Relaxed structures from a DFT study of an As vacancy near the interface of Al2O3 on cation-terminated In0.5Ga0.5As(001)

They can include metastable forms and reference structures, such as a clean host or a free molecule. Learned potentials proposed many of the starting structures, and made any amorphous part.

A periodic cell (Al58As47Ga28H2In28O98, charge -3, net moment 2 μB), relaxed in r2SCAN:
261
Lattice="11.849 0 0 0 11.7451 0 0.4268 0.5867 31.418" pbc="T T T"
In 6.577 5.66 0.037
In 0.534 0.11 0.129
Ga 2.725 3.296 0.257
In 11.377 6.532 0.336
O 8.097 10.795 0.281
In 6.879 0.836 0.675
Ga 3.03 9.241 0.937
Ga 9.057 9.315 0.955
As 4.461 4.673 1.526
As 10.131 4.555 1.562
As 1.633 7.426 1.764
As 7.561 7.492 1.774
As 4.644 10.806 1.798
As 1.751 1.659 1.87
As 10.658 10.766 1.999
In 5.915 2.767 2.789
In 11.862 3.204 3.048
Ga 3.143 6.024 3.177
Ga 8.887 5.956 3.193
In 5.946 9.04 3.196
Ga 3.117 0.199 3.334
Ga 9.016 0.297 3.32
In 0.157 8.98 3.327
As 7.478 4.382 4.497
As 1.703 4.568 4.597
As 4.452 1.705 4.731
As 10.376 1.79 4.732
As 4.394 7.549 4.688
As 10.3 7.468 4.651
As 7.662 10.418 4.674
As 1.744 10.459 4.777
In 6.018 5.974 6.015
In 0.093 0.224 6.134
In 6.061 0.17 6.113
Ga 3.044 3.151 6.13
Ga 8.929 3.174 6.118
In 0.119 6.049 6.085
Ga 8.969 8.945 6.138
Ga 3.076 8.998 6.209
As 1.693 1.685 7.625
As 7.611 1.674 7.613
As 4.403 4.619 7.595
As 10.332 4.619 7.588
As 1.666 7.535 7.62
As 7.578 7.473 7.572
As 4.45 10.486 7.636
As 10.325 10.469 7.579
Ga 8.983 6.081 9.05
Ga 3.065 0.217 9.07
Ga 8.977 0.198 9.052
In 11.911 3.138 9.072
In 6.009 3.155 9.063
Ga 3.045 6.078 9.056
In 6.015 8.973 9.07
In 11.911 9.022 9.068
As 4.413 1.697 10.55
As 7.619 4.64 10.533
As 1.654 4.651 10.532
As 4.402 7.516 10.55
As 1.661 10.507 10.522
As 7.61 10.472 10.531
As 10.324 1.66 10.551
As 10.33 7.538 10.556
Ga 2.998 9.001 11.946
In 6.054 0.25 11.999
Ga 3.029 3.192 11.969
Ga 8.985 3.184 11.988
In 6.044 6.101 12.039
Ga 8.955 9.004 12.005
In 11.929 11.956 12.036
In 11.937 6.102 12.066
As 4.384 10.473 13.34
As 1.637 1.79 13.446
As 7.617 1.781 13.477
As 4.413 4.622 13.466
As 10.347 4.607 13.531
As 1.655 7.619 13.542
As 7.626 7.565 13.549
As 10.307 10.456 13.477
Ga 3.063 12.005 14.718
Ga 3.051 6.092 14.915
In 5.987 9.132 14.891
Ga 8.985 12.011 14.87
In 5.949 3.157 15.004
Ga 9.007 6.064 15.035
In 11.949 3.208 15.085
In 11.781 8.964 15.061
As 1.596 10.687 16.186
As 4.461 1.454 16.336
As 7.44 10.783 16.304
As 4.48 7.559 16.375
As 10.368 1.58 16.47
As 7.624 4.542 16.509
As 1.773 4.702 16.488
As 10.331 7.438 16.685
Ga 2.868 9.043 17.417
Ga 8.728 9.142 17.488
Ga 3.07 2.922 17.628
In 6.409 6.455 17.791
In 0.44 0.503 17.989
Ga 8.901 2.856 17.978
O 1.513 7.977 18.167
In 6.084 0.44 18.296
In 0.409 6.165 18.278
O 7.354 8.183 18.398
O 1.619 2.144 18.606
O 7.893 1.551 18.926
O 4.341 3.349 18.953
H 9.707 3.757 18.958
O 2.777 10.031 19.088
O 8.724 10.187 19.133
O 3.427 6.061 19.518
O 4.31 0.723 19.624
Al 1.334 8.953 19.603
O 5.688 10.234 19.712
O 0.771 4.66 19.808
Al 4.611 4.856 19.792
O 6.114 5.836 19.805
Al 7.199 9.319 19.766
O 11.493 9.364 19.848
O 11.654 11.79 19.912
Al 1.173 2.986 20.093
Al 10.184 10.668 20.111
Al 4.015 10.802 20.139
O 11.839 7.027 20.53
Al 4.396 2.266 20.591
Al 8.044 1.52 20.737
O 11.479 2.536 20.835
O 6.3 2.239 20.89
Al 3.143 6.853 20.996
O 2.301 8.356 20.967
O 9.604 0.532 21.099
O 2.628 2.958 21.111
O 7.226 8.239 21.212
Al 0.5 5.566 21.274
O 4.782 4.056 21.387
Al 6.232 6.74 21.366
Al 11.022 8.393 21.371
O 9.605 9.603 21.438
O 8.594 3.144 21.499
Al 11.446 0.854 21.577
O 3.18 10.673 21.797
Al 6.731 3.727 21.91
O 7.385 11.958 21.899
Al 10.32 3.332 21.959
O 2.173 5.714 22.003
O 4.589 6.972 21.994
O 4.346 1.219 22.194
O 10.973 4.967 22.235
O 1.245 0.973 22.35
O 6.954 5.477 22.382
Al 3.089 4.121 22.45
O 9.908 7.445 22.492
Al 8.51 8.605 22.524
O 0.365 9.1 22.545
Al 2.18 9.296 22.48
Al 6.029 1.102 22.619
Al 2.871 0.426 22.807
Al 9.021 11.521 22.793
O 10.901 11.483 23
O 11.026 2.423 23.3
O 6.554 2.727 23.352
Al 10.289 6.073 23.501
O 1.589 3.823 23.583
O 4.179 4.788 23.71
O 2.926 8.172 23.653
O 8.58 10.015 23.692
Al 1.022 2.125 23.763
Al 3.826 6.607 23.82
Al 11.834 10.285 23.831
O 8.903 1.204 23.926
O 7.636 7.741 23.866
Al 7.265 6.047 24.076
O 1.816 10.401 24.081
O 2.75 1.439 24.288
O 8.963 5.235 24.273
O 6.292 0.471 24.354
O 11.755 6.415 24.459
Al 7.4 1.808 24.573
Al 1.187 5.162 24.726
O 5.33 6.859 24.713
Al 10.322 1.735 24.938
Al 8.192 9.01 25.138
Al 2.447 9.06 25.121
O 12.1 1.45 25.214
Al 5.058 4.65 25.245
O 2.632 6 25.232
O 11.036 9.617 25.247
O 6.809 4.816 25.264
O 6.389 9.598 25.422
O 9.488 7.646 25.608
Al 8.551 4.192 25.748
Al 11.417 7.826 25.739
Al 3.677 1.489 25.803
O 10.26 3.41 25.839
Al 5.441 8.199 25.89
Al 6.024 11.286 25.853
O 7.868 2.548 26.035
O 4.641 3.037 25.959
O 1.271 8.377 26.223
O 3.765 8.742 26.229
O 4.402 11.713 26.162
O 9.735 0.548 26.307
O 1.062 4.329 26.296
O 8.606 9.784 26.739
Al 10.298 10.561 26.722
Al 0.792 1.051 26.805
O 4.523 5.396 26.872
Al 2.636 5.129 27.011
O 2.435 1.495 27.104
Al 11.473 3.676 27.118
O 11.151 6.608 27.085
Al 9.382 6.731 27.111
O 6.578 7.54 27.112
O 12.121 11.192 27.064
O 8.692 5.135 27.27
O 6.853 12.115 27.263
Al 8.43 1.339 27.427
Al 2.648 8.108 27.608
Al 4.859 3.687 27.732
O 11.605 2.054 27.844
O 1.936 6.476 27.974
Al 5.593 6.39 28.139
Al 7.666 8.961 28.116
O 3.116 3.817 28.185
O 10.855 9.46 28.211
O 4.191 7.59 28.443
O 4.954 2.114 28.475
O 8.552 2.744 28.531
O 6.202 4.685 28.475
Al 12.128 6.225 28.481
O 8.87 7.571 28.515
O 6.095 9.792 28.554
Al 0.447 10.36 28.584
Al 3.136 1.934 28.737
Al 7.934 4.328 28.727
O 11.806 4.499 28.699
O 2.041 9.534 28.688
Al 5.605 12.19 28.665
O 9.315 12.147 28.868
O 3.839 11.871 29.13
Al 10.805 1.261 29.247
Al 10.028 8.537 29.52
Al 5.231 8.588 29.478
O 8.504 9.638 29.598
O 11.461 7.217 29.706
O 11.898 11.66 29.737
O 6.219 7.147 29.76
Al 3.092 10.48 29.803
O 1.781 2.084 29.881
Al 0.694 3.495 30.026
Al 8.196 11.299 29.972
O 6.707 12.233 30.05
O 8.297 4.857 30.395
O 11.025 2.551 30.493
O 4.204 9.363 30.623
H 4.148 3.207 30.68
O 1.545 4.608 31.068
O 10.484 8.828 31.238
Ga 9.26 3.352 31.322
O 2.225 10.804 31.287

A periodic cell (Al58As47Ga28H2In28O98, charge +1), relaxed in r2SCAN:
261
Lattice="11.849 0 0 0 11.7451 0 0.4268 0.5867 31.418" pbc="T T T"
In 6.602 5.633 0.013
In 0.577 0.098 0.123
O 7.968 10.681 0.113
Ga 2.563 3.291 0.211
In 6.513 0.535 0.297
In 11.372 6.552 0.322
Ga 8.964 9.28 0.834
Ga 3.132 9.303 0.908
As 4.378 4.789 1.46
As 10.102 4.697 1.643
As 1.678 7.529 1.751
As 7.561 7.492 1.771
As 1.678 1.722 1.884
As 10.599 10.734 1.888
As 4.697 10.918 1.902
In 11.876 3.395 3.044
Ga 3.122 6.161 3.208
Ga 9.031 6.157 3.245
In 6.045 9.075 3.212
In 5.668 3.573 3.343
In 0.204 9.067 3.314
Ga 3.107 0.387 3.351
Ga 9.448 11.783 3.679
As 1.739 4.665 4.64
As 7.632 4.662 4.68
As 10.372 7.632 4.736
As 4.421 7.668 4.703
As 7.679 10.505 4.739
As 4.475 1.799 4.805
As 10.434 1.923 4.762
As 1.782 10.578 4.756
In 0.163 6.149 6.145
In 0.169 0.329 6.196
In 6.109 0.286 6.216
Ga 8.955 3.226 6.244
Ga 3.059 3.273 6.215
In 6.043 6.182 6.159
Ga 3.093 9.11 6.227
Ga 9.05 9.069 6.241
As 4.444 4.73 7.648
As 10.374 4.708 7.63
As 10.393 10.593 7.646
As 1.732 1.791 7.684
As 7.645 1.76 7.713
As 1.715 7.636 7.654
As 7.637 7.628 7.661
As 4.47 10.576 7.661
Ga 3.098 0.298 9.126
Ga 9.031 0.281 9.146
In 11.941 3.236 9.143
In 6.025 3.257 9.14
Ga 3.078 6.176 9.115
Ga 9.021 6.165 9.109
In 6.036 9.095 9.148
In 11.956 9.098 9.124
As 10.377 1.743 10.617
As 4.442 1.771 10.591
As 1.697 4.734 10.573
As 7.653 4.723 10.58
As 4.449 7.596 10.598
As 10.375 7.61 10.592
As 1.699 10.582 10.567
As 7.654 10.556 10.59
In 6.083 0.324 12.046
Ga 3.052 3.257 12.013
Ga 9.013 3.253 12.04
Ga 3.032 9.065 11.99
Ga 8.991 9.057 12.049
In 11.969 0.27 12.105
In 6.073 6.166 12.104
In 11.968 6.164 12.109
As 4.423 10.528 13.364
As 1.68 1.849 13.498
As 7.652 1.836 13.508
As 4.436 4.675 13.501
As 10.338 10.502 13.512
As 10.383 4.664 13.563
As 7.678 7.612 13.594
As 1.69 7.672 13.565
Ga 3.097 0.293 14.749
Ga 9.011 0.31 14.899
Ga 3.073 6.143 14.943
In 6.003 9.158 14.91
In 5.984 3.21 15.028
In 11.947 3.234 15.125
Ga 9.039 6.086 15.079
In 11.822 9.006 15.085
As 1.63 10.721 16.201
As 4.511 1.484 16.339
As 7.476 10.787 16.309
As 4.513 7.581 16.388
As 10.381 1.596 16.505
As 7.667 4.557 16.534
As 1.789 4.729 16.492
As 10.394 7.452 16.695
Ga 2.913 9.074 17.41
Ga 8.766 9.127 17.495
Ga 3.079 2.921 17.627
In 6.43 6.453 17.792
In 0.442 0.489 18.011
Ga 8.89 2.832 18.014
O 1.535 8.024 18.144
In 6.094 0.406 18.284
In 0.517 6.201 18.308
O 7.388 8.175 18.384
O 1.626 2.135 18.576
O 7.859 1.51 18.93
O 4.351 3.341 18.938
H 9.656 3.715 19.033
O 2.819 10.046 19.086
O 8.752 10.182 19.117
O 3.366 6.025 19.501
O 4.348 0.715 19.601
Al 1.364 9.006 19.582
O 5.737 10.263 19.666
O 0.734 4.63 19.761
Al 4.587 4.85 19.779
O 6.075 5.845 19.783
Al 7.23 9.309 19.752
O 11.509 9.347 19.822
O 11.671 11.772 19.941
Al 1.164 2.962 20.064
Al 10.201 10.652 20.114
Al 4.055 10.801 20.141
O 11.813 6.971 20.464
Al 4.396 2.26 20.571
Al 8.032 1.487 20.749
O 11.486 2.508 20.829
O 6.295 2.215 20.907
O 2.285 8.335 20.939
Al 3.109 6.823 20.983
O 9.595 0.503 21.112
O 2.616 2.932 21.077
Al 0.476 5.522 21.243
O 7.211 8.223 21.19
Al 6.215 6.724 21.35
Al 11.025 8.353 21.324
O 4.768 4.036 21.369
O 9.61 9.559 21.407
O 8.586 3.107 21.507
Al 11.444 0.842 21.61
O 3.215 10.632 21.799
Al 10.314 3.294 21.944
Al 6.735 3.698 21.913
O 7.366 11.937 21.926
O 2.141 5.671 21.99
O 4.564 6.929 21.973
O 4.327 1.219 22.175
O 10.977 4.92 22.229
O 1.265 0.925 22.376
Al 3.088 4.08 22.419
O 6.942 5.45 22.354
O 9.911 7.402 22.454
Al 8.513 8.564 22.483
O 0.36 9.062 22.508
Al 2.181 9.258 22.464
Al 6.008 1.102 22.613
Al 9 11.497 22.8
Al 2.897 12.122 22.806
O 10.883 11.454 23.028
O 11.016 2.342 23.269
O 6.55 2.705 23.371
Al 10.283 6.041 23.474
O 1.616 3.742 23.583
O 2.909 8.107 23.624
O 4.165 4.741 23.694
O 8.572 9.97 23.665
Al 1.042 2.062 23.768
Al 3.816 6.553 23.781
O 7.628 7.693 23.828
Al 11.827 10.227 23.803
O 8.847 1.155 23.973
Al 7.258 6.001 24.043
O 1.805 10.323 24.078
O 8.959 5.181 24.231
O 6.176 0.47 24.392
O 2.813 1.277 24.357
O 11.755 6.367 24.431
Al 7.343 1.777 24.623
Al 1.183 5.108 24.687
O 5.315 6.801 24.691
Al 10.322 1.661 24.903
Al 8.193 8.942 25.083
Al 2.419 8.963 25.096
O 12.103 1.415 25.206
Al 5.048 4.63 25.226
O 6.806 4.773 25.242
O 2.611 5.96 25.213
O 11.038 9.549 25.221
O 6.372 9.545 25.38
O 9.492 7.57 25.55
Al 8.548 4.143 25.681
Al 11.422 7.761 25.702
O 10.24 3.332 25.819
Al 3.725 1.443 25.868
Al 5.42 8.149 25.85
Al 6.102 11.22 25.864
O 4.645 3.011 25.962
O 7.856 2.523 26.094
O 1.258 8.32 26.232
O 3.75 8.708 26.214
O 1.042 4.287 26.27
O 9.76 12.234 26.31
O 4.6 11.797 26.559
O 8.601 9.691 26.689
Al 10.296 10.478 26.671
Al 0.797 0.988 26.779
O 4.477 5.369 26.854
Al 2.598 5.098 26.978
Al 9.395 6.661 27.046
O 2.422 1.464 27.106
Al 11.47 3.608 27.074
O 11.152 6.555 27.055
O 6.55 7.462 27.074
O 12.123 11.134 27.059
O 8.693 5.064 27.215
O 6.973 12.045 27.218
Al 8.456 1.29 27.401
Al 2.626 8.057 27.599
Al 4.798 3.665 27.718
O 11.6 1.988 27.833
O 1.914 6.425 27.976
Al 7.637 8.827 28.031
Al 5.523 6.367 28.114
O 3.058 3.794 28.18
O 10.837 9.4 28.173
O 6.081 9.698 28.44
Al 5.422 12.124 28.368
O 4.898 2.108 28.487
O 6.133 4.679 28.458
Al 12.104 6.17 28.461
O 8.86 7.447 28.472
O 4.158 7.558 28.462
Al 7.847 4.402 28.63
Al 0.443 10.27 28.555
O 8.424 2.735 28.675
O 11.708 4.449 28.667
O 2.032 9.466 28.709
Al 3.056 1.945 28.755
O 9.283 12.147 28.87
O 3.699 11.905 29.147
Al 10.858 1.11 29.202
Al 10.013 8.454 29.46
Al 5.229 8.569 29.451
O 8.479 9.519 29.499
O 11.442 7.165 29.693
O 6.212 7.116 29.75
Al 3.055 10.464 29.794
Al 8.091 11.161 29.781
O 11.93 11.558 29.75
O 6.545 12.024 29.817
O 1.651 2.108 29.911
Al 0.496 3.481 30.039
O 10.778 2.468 30.416
O 8.223 4.73 30.357
Ga 8.821 2.889 30.594
H 4.053 3.323 30.638
O 4.252 9.411 30.606
O 1.362 4.596 31.081
O 10.469 8.825 31.176
O 2.258 10.805 31.325

A periodic cell (Al58As47Ga28H2In28O98, net moment 1 μB), relaxed in r2SCAN:
261
Lattice="11.849 0 0 0 11.7451 0 0.4268 0.5867 31.418" pbc="T T T"
In 6.566 5.651 0.018
In 0.596 0.113 0.135
Ga 2.633 3.315 0.237
O 7.969 10.729 0.2
In 11.344 6.552 0.337
In 6.55 0.648 0.442
Ga 3.081 9.249 0.923
Ga 8.95 9.288 0.884
As 4.397 4.739 1.479
As 10.089 4.649 1.609
As 1.657 7.459 1.753
As 7.553 7.471 1.786
As 1.717 1.704 1.891
As 10.615 10.719 1.908
As 4.649 10.846 1.88
In 5.881 3.068 2.925
In 11.866 3.346 3.014
Ga 3.136 6.082 3.2
Ga 8.982 6.056 3.245
In 5.998 9.039 3.2
In 0.185 9.005 3.314
Ga 3.105 0.304 3.369
Ga 9.415 11.753 3.674
As 7.545 4.503 4.564
As 1.722 4.615 4.627
As 4.407 7.606 4.7
As 10.338 7.562 4.715
As 7.654 10.455 4.733
As 4.48 1.77 4.753
As 10.43 1.881 4.755
As 1.754 10.512 4.766
In 0.144 6.1 6.124
In 6.032 6.055 6.065
In 0.15 0.279 6.186
In 6.07 0.253 6.178
Ga 3.07 3.22 6.166
Ga 8.921 3.202 6.178
Ga 9.021 9.006 6.219
Ga 3.082 9.051 6.22
As 4.431 4.678 7.628
As 10.349 4.657 7.606
As 7.602 7.537 7.61
As 1.697 7.583 7.647
As 10.367 10.54 7.631
As 1.73 1.746 7.659
As 7.634 1.716 7.676
As 4.459 10.528 7.65
Ga 9.009 0.242 9.117
Ga 3.086 0.255 9.104
In 6.019 3.207 9.107
In 11.93 3.189 9.105
Ga 3.07 6.128 9.094
Ga 9.004 6.121 9.078
In 6.031 9.029 9.104
In 11.941 9.057 9.104
As 4.43 1.734 10.576
As 10.362 1.706 10.596
As 1.68 4.689 10.556
As 7.639 4.681 10.564
As 4.436 7.558 10.584
As 10.356 7.57 10.575
As 1.685 10.543 10.555
As 7.635 10.507 10.565
In 6.074 0.285 12.021
Ga 3.043 3.223 11.995
Ga 9.003 3.22 12.02
Ga 3.024 9.033 11.974
Ga 8.98 9.024 12.028
In 11.958 0.241 12.083
In 6.065 6.131 12.083
In 11.958 6.131 12.086
As 4.412 10.502 13.358
As 1.67 1.819 13.488
As 7.641 1.802 13.494
As 4.424 4.647 13.492
As 10.326 10.475 13.499
As 10.372 4.637 13.553
As 1.679 7.641 13.553
As 7.667 7.582 13.583
Ga 3.09 12.017 14.744
Ga 9.003 0.285 14.887
Ga 3.066 6.12 14.933
In 6 9.136 14.897
In 5.979 3.185 15.014
In 11.942 3.214 15.112
Ga 9.031 6.064 15.069
In 11.817 8.986 15.07
As 1.619 10.706 16.199
As 4.5 1.471 16.341
As 7.466 10.771 16.303
As 4.506 7.565 16.383
As 10.371 1.579 16.498
As 7.654 4.541 16.53
As 1.78 4.714 16.489
As 10.387 7.439 16.689
Ga 2.913 9.067 17.405
Ga 8.764 9.121 17.492
Ga 3.079 2.919 17.634
In 6.428 6.448 17.792
In 0.44 0.492 18.007
Ga 8.883 2.823 18.006
O 1.536 8.019 18.147
In 6.092 0.404 18.281
In 0.51 6.2 18.301
O 7.388 8.17 18.39
O 1.625 2.135 18.588
O 7.848 1.512 18.937
O 4.349 3.347 18.946
H 9.659 3.699 19.025
O 2.825 10.047 19.082
O 8.752 10.185 19.112
O 3.369 6.034 19.505
O 4.354 0.723 19.614
Al 1.365 9.008 19.578
O 5.739 10.267 19.667
O 0.731 4.637 19.765
Al 4.587 4.858 19.786
O 6.078 5.85 19.789
Al 7.232 9.312 19.751
O 11.514 9.361 19.821
O 11.667 11.786 19.941
Al 1.166 2.971 20.073
Al 10.198 10.663 20.113
Al 4.054 10.808 20.142
O 11.812 6.984 20.465
Al 4.399 2.268 20.585
Al 8.025 1.504 20.757
O 11.487 2.521 20.844
O 6.296 2.24 20.918
O 2.284 8.346 20.94
Al 3.109 6.834 20.988
O 9.589 0.517 21.113
O 2.618 2.945 21.086
Al 0.474 5.535 21.245
O 7.213 8.235 21.195
Al 11.027 8.366 21.325
O 4.764 4.052 21.38
Al 6.215 6.738 21.353
O 9.612 9.564 21.399
O 8.588 3.124 21.516
Al 11.449 0.851 21.608
O 3.213 10.648 21.796
Al 6.739 3.72 21.927
O 7.366 11.965 21.947
Al 10.316 3.309 21.961
O 2.138 5.683 21.989
O 4.565 6.946 21.973
O 4.33 1.23 22.193
O 10.975 4.939 22.234
O 1.267 0.945 22.385
Al 3.089 4.1 22.428
O 6.941 5.472 22.366
O 9.916 7.42 22.46
Al 8.519 8.585 22.49
O 0.36 9.081 22.51
Al 2.18 9.275 22.459
Al 6.008 1.122 22.645
Al 9.003 11.532 22.814
Al 2.894 12.13 22.825
O 10.886 11.473 23.017
O 11.02 2.375 23.293
O 6.554 2.73 23.386
Al 10.284 6.061 23.483
O 1.623 3.764 23.594
O 2.911 8.13 23.62
O 4.172 4.766 23.703
O 8.584 9.998 23.664
Al 1.042 2.085 23.779
Al 3.825 6.58 23.798
O 7.639 7.726 23.837
Al 11.829 10.252 23.804
O 8.86 1.185 23.988
Al 7.242 6.04 24.059
O 1.811 10.352 24.067
O 8.954 5.215 24.243
O 6.192 0.5 24.42
O 2.818 1.291 24.372
O 11.754 6.389 24.44
Al 7.357 1.81 24.642
Al 1.188 5.136 24.697
O 5.333 6.851 24.68
Al 10.326 1.705 24.935
Al 2.422 8.991 25.09
Al 8.2 8.979 25.094
O 12.107 1.438 25.218
Al 5.051 4.622 25.233
O 6.803 4.801 25.25
O 2.616 5.994 25.211
O 11.041 9.587 25.227
O 6.384 9.588 25.388
O 9.495 7.614 25.564
Al 8.554 4.186 25.701
Al 11.421 7.792 25.711
O 10.252 3.38 25.838
Al 3.734 1.45 25.889
Al 5.429 8.192 25.852
Al 6.118 11.256 25.903
O 4.653 3.019 25.969
O 7.871 2.561 26.106
O 1.261 8.35 26.224
O 3.754 8.743 26.203
O 9.765 0.533 26.335
O 1.055 4.316 26.278
O 4.608 11.811 26.577
O 8.605 9.744 26.694
Al 10.304 10.521 26.686
Al 0.809 1.02 26.793
O 4.485 5.389 26.843
Al 2.609 5.126 26.991
O 2.435 1.484 27.125
Al 11.484 3.646 27.097
O 11.15 6.592 27.068
Al 9.391 6.716 27.07
O 6.558 7.512 27.075
O 12.132 11.164 27.062
O 8.686 5.122 27.225
O 6.985 12.089 27.258
Al 8.47 1.338 27.443
Al 2.633 8.092 27.595
Al 4.808 3.687 27.729
O 11.61 2.022 27.834
O 1.918 6.462 27.973
Al 5.539 6.4 28.107
Al 7.641 8.907 28.053
O 3.072 3.823 28.189
O 10.839 9.441 28.184
O 4.168 7.587 28.439
Al 5.456 12.147 28.435
O 4.911 2.129 28.488
O 6.141 4.708 28.453
Al 12.11 6.212 28.474
O 8.856 7.521 28.484
O 6.067 9.758 28.455
Al 7.856 4.439 28.646
Al 0.453 10.303 28.561
O 8.469 2.792 28.672
O 11.743 4.486 28.683
O 2.043 9.499 28.697
Al 3.08 1.961 28.778
O 9.303 12.201 28.912
Al 10.887 1.156 29.225
O 3.725 11.922 29.18
Al 5.226 8.595 29.449
Al 10.007 8.511 29.482
O 8.48 9.605 29.517
O 6.216 7.151 29.737
O 11.446 7.212 29.698
Al 3.061 10.481 29.81
O 11.943 11.585 29.755
O 1.668 2.111 29.901
Al 8.111 11.248 29.868
O 6.572 12.117 29.897
Al 0.552 3.507 30.051
O 10.85 2.509 30.427
O 8.227 4.794 30.356
Ga 8.879 2.95 30.625
O 4.233 9.401 30.61
H 4.056 3.235 30.653
O 1.428 4.607 31.091
O 10.442 8.837 31.202
O 2.231 10.783 31.327
